Relaxed surfaces of YIrZn (Pnma)

Miller indices refer to the conventional cell with roughly a = 6.9 Å, b = 4.1 Å, c = 8.0 Å. A slab's termination, or an adsorbate's site, needn't be the most stable one. Unless it was free, the lattice is the bulk crystal's, which may come from another functional.

A (210) slab (16 Ir, 16 Y and 16 Zn atoms), relaxed in r2SCAN:
48
Lattice="7.9495 0 0 0 10.7423 0 0 0 24.7125" pbc="T T F"
Ir 2.973 2.583 7.87
Y 1.488 5.103 7.934
Ir 1.002 7.954 7.87
Y 2.487 10.474 7.934
Zn 0.521 2.147 8.323
Zn 3.454 7.518 8.323
Zn 4.603 4.439 8.507
Zn 7.321 9.81 8.507
Y 5.438 1.558 8.936
Y 6.487 6.929 8.936
Ir 7.061 4.094 9.155
Ir 4.864 9.465 9.155
Ir 0.866 0.38 10.188
Ir 3.109 5.751 10.188
Y 2.536 2.881 10.523
Y 1.439 8.253 10.523
Zn 0.58 5.239 10.902
Zn 3.394 10.61 10.902
Zn 7.435 2.392 11.143
Zn 4.489 7.763 11.143
Y 5.471 4.698 11.558
Y 6.453 10.069 11.558
Ir 4.939 1.815 11.747
Ir 6.985 7.186 11.747
Ir 0.964 3.556 12.966
Ir 3.01 8.927 12.966
Y 1.497 0.673 13.155
Y 2.478 6.044 13.155
Zn 3.46 2.979 13.57
Zn 0.514 8.35 13.57
Zn 4.555 0.132 13.81
Zn 7.369 5.503 13.81
Y 6.51 2.49 14.189
Y 5.414 7.861 14.189
Ir 4.841 4.992 14.524
Ir 7.083 10.363 14.524
Ir 3.086 1.277 15.558
Ir 0.889 6.648 15.558
Y 1.463 3.813 15.777
Y 2.512 9.184 15.777
Zn 0.628 0.933 16.205
Zn 3.346 6.304 16.205
Zn 4.495 3.224 16.39
Zn 7.429 8.595 16.39
Y 5.463 0.268 16.778
Ir 6.948 2.788 16.843
Y 6.461 5.639 16.778
Ir 4.977 8.159 16.843

A (101) slab (8 Ir, 8 Y and 8 Zn atoms), relaxed in r2SCAN:
24
Lattice="4.1149 0 0 0 10.529 0 0 0 24.905" pbc="T T F"
Zn 1.029 9.358 7.806
Ir 3.086 4.594 8.072
Zn 1.029 3.322 8.55
Y 3.086 1.058 8.848
Y 1.029 6.438 8.905
Ir 3.086 8.684 9.04
Ir 1.029 1.823 10.646
Y 3.086 4.078 10.707
Y 1.029 9.469 10.954
Zn 3.086 7.278 11.242
Ir 1.029 5.859 11.801
Zn 3.086 1.12 12.056
Zn 1.029 3.407 12.849
Ir 3.086 9.197 13.104
Zn 1.029 7.778 13.663
Y 3.086 5.587 13.951
Y 1.029 0.449 14.198
Ir 3.086 2.704 14.259
Ir 1.029 6.372 15.865
Y 3.086 8.619 16
Y 1.029 3.469 16.057
Zn 3.086 1.205 16.355
Ir 1.029 10.462 16.833
Zn 3.086 5.698 17.099

A (001) slab (8 Ir, 8 Y and 8 Zn atoms), relaxed in r2SCAN:
24
Lattice="4.1149 0 0 0 6.9041 0 0 0 30.1703" pbc="T T F"
Y 1.029 3.528 7.787
Ir 3.086 1.739 8.306
Zn 3.086 6.057 8.662
Zn 1.029 1.005 9.646
Ir 1.029 5.302 9.974
Y 3.086 3.26 10.592
Y 3.086 6.699 11.676
Ir 1.029 1.794 12.207
Zn 1.029 4.457 12.517
Zn 3.086 2.401 13.639
Ir 3.086 5.039 14.011
Y 1.029 0.148 14.612
Y 1.029 3.6 15.559
Ir 3.086 1.587 16.16
Zn 3.086 5.853 16.532
Zn 1.029 1.005 17.653
Ir 1.029 5.246 17.964
Y 3.086 3.247 18.495
Y 3.086 6.712 19.578
Ir 1.029 1.85 20.196
Zn 1.029 4.457 20.524
Zn 3.086 2.605 21.509
Ir 3.086 5.191 21.864
Y 1.029 0.076 22.383

A (102) slab (12 Ir, 12 Y and 12 Zn atoms), relaxed in r2SCAN:
36
Lattice="4.1149 0 0 0 15.9329 0 0 0 25.5594" pbc="T T F"
Zn 1.029 14.176 7.804
Y 3.086 0.623 8.108
Zn 3.086 7.377 8.558
Y 3.086 4.153 8.849
Ir 3.086 13.953 9.199
Ir 1.029 2.041 9.369
Ir 1.029 6.069 9.418
Ir 3.086 9.772 9.492
Y 1.029 11.769 9.778
Zn 1.029 8.561 10.297
Y 1.029 15.35 10.749
Zn 3.086 1.826 11.026
Zn 1.029 4.118 11.093
Y 3.086 6.554 11.442
Zn 3.086 13.334 11.745
Y 3.086 10.067 12.184
Ir 3.086 3.914 12.612
Ir 1.029 12.108 12.714
Ir 3.086 15.792 12.846
Ir 1.029 8.053 12.948
Y 1.029 1.899 13.375
Zn 1.029 14.566 13.815
Y 1.029 5.413 14.117
Zn 3.086 7.849 14.466
Zn 1.029 10.141 14.533
Y 3.086 12.549 14.81
Zn 3.086 3.406 15.262
Y 3.086 0.198 15.782
Ir 1.029 2.195 16.068
Ir 3.086 5.898 16.141
Ir 3.086 9.926 16.19
Ir 1.029 13.947 16.361
Y 1.029 7.813 16.711
Zn 1.029 4.59 17.002
Y 1.029 11.344 17.452
Zn 3.086 13.723 17.756
